Relaxed crystal structures

ZnTh(BO3)2 (I-42d), relaxed in r2SCAN:
{"group": "I-42d", "cell": {"a": 8.325, "c": 6.662}, "sites": [["Zn", "4a", 0, 0, 0], ["Th", "4b", 0, 0, 0.5], ["B", "8d", 0.1957, 0.25, 0.125], ["O", "8d", 0.3582, 0.25, 0.125], ["O", "16e", 0.1098, 0.1237, 0.2056]]}

SrZn(CO3)2 (P-421m), relaxed in r2SCAN:
{"group": "P-42_1m", "cell": {"a": 7.981, "c": 4.187}, "sites": [["Zn", "2a", 0, 0, 0], ["Sr", "2c", 0, 0.5, 0.7462], ["C", "4e", 0.2341, 0.7341, 0.2179], ["O", "4e", 0.1234, 0.6234, 0.2492], ["O", "8f", 0.3928, 0.697, 0.2032]]}

SrZn(CO3)2 (I-42d), relaxed in r2SCAN:
{"group": "I-42d", "cell": {"a": 5.633, "c": 17.051}, "sites": [["Zn", "4a", 0, 0, 0], ["Sr", "4b", 0, 0, 0.5], ["C", "8d", 0.2488, 0.25, 0.125], ["O", "8d", 0.4734, 0.25, 0.125], ["O", "16e", 0.1341, 0.264, 0.059]]}

SrZn(CO3)2 (P-4n2), relaxed in r2SCAN:
{"group": "P-4n2", "cell": {"a": 7.948, "c": 4.236}, "sites": [["Zn", "2a", 0, 0, 0], ["Sr", "2d", 0, 0.5, 0.75], ["C", "4g", 0.2333, 0.7333, 0.25], ["O", "4g", 0.1217, 0.6217, 0.25], ["O", "8i", 0.3911, 0.6987, 0.3028]]}

SrZn(CO3)2 (P-4n2), relaxed in LDA:
{"group": "P-4n2", "cell": {"a": 7.836, "c": 4.125}, "sites": [["Zn", "2a", 0, 0, 0], ["Sr", "2d", 0, 0.5, 0.75], ["C", "4g", 0.2341, 0.7341, 0.25], ["O", "4g", 0.1211, 0.6211, 0.25], ["O", "8i", 0.3936, 0.6992, 0.3015]]}

ZnTh(BO3)2 (P-4n2), relaxed in LDA:
{"group": "P-4n2", "cell": {"a": 7.819, "c": 3.939}, "sites": [["Zn", "2a", 0, 0, 0], ["Th", "2d", 0, 0.5, 0.75], ["B", "4g", 0.2419, 0.7419, 0.25], ["O", "4g", 0.1181, 0.6181, 0.25], ["O", "8i", 0.4118, 0.705, 0.2889]]}

ZnTh(BO3)2 (P-421m), relaxed in LDA:
{"group": "P-42_1m", "cell": {"a": 7.807, "c": 3.922}, "sites": [["Zn", "2a", 0, 0, 0], ["Th", "2c", 0, 0.5, 0.7591], ["B", "4e", 0.2422, 0.7422, 0.2382], ["O", "4e", 0.1184, 0.6184, 0.2584], ["O", "8f", 0.4131, 0.7033, 0.2254]]}

ZnTh(BO3)2 (P-4n2), relaxed in r2SCAN:
{"group": "P-4n2", "cell": {"a": 7.914, "c": 4.001}, "sites": [["Zn", "2a", 0, 0, 0], ["Th", "2d", 0, 0.5, 0.75], ["B", "4g", 0.2416, 0.7416, 0.25], ["O", "4g", 0.1189, 0.6189, 0.25], ["O", "8i", 0.4102, 0.7052, 0.2893]]}
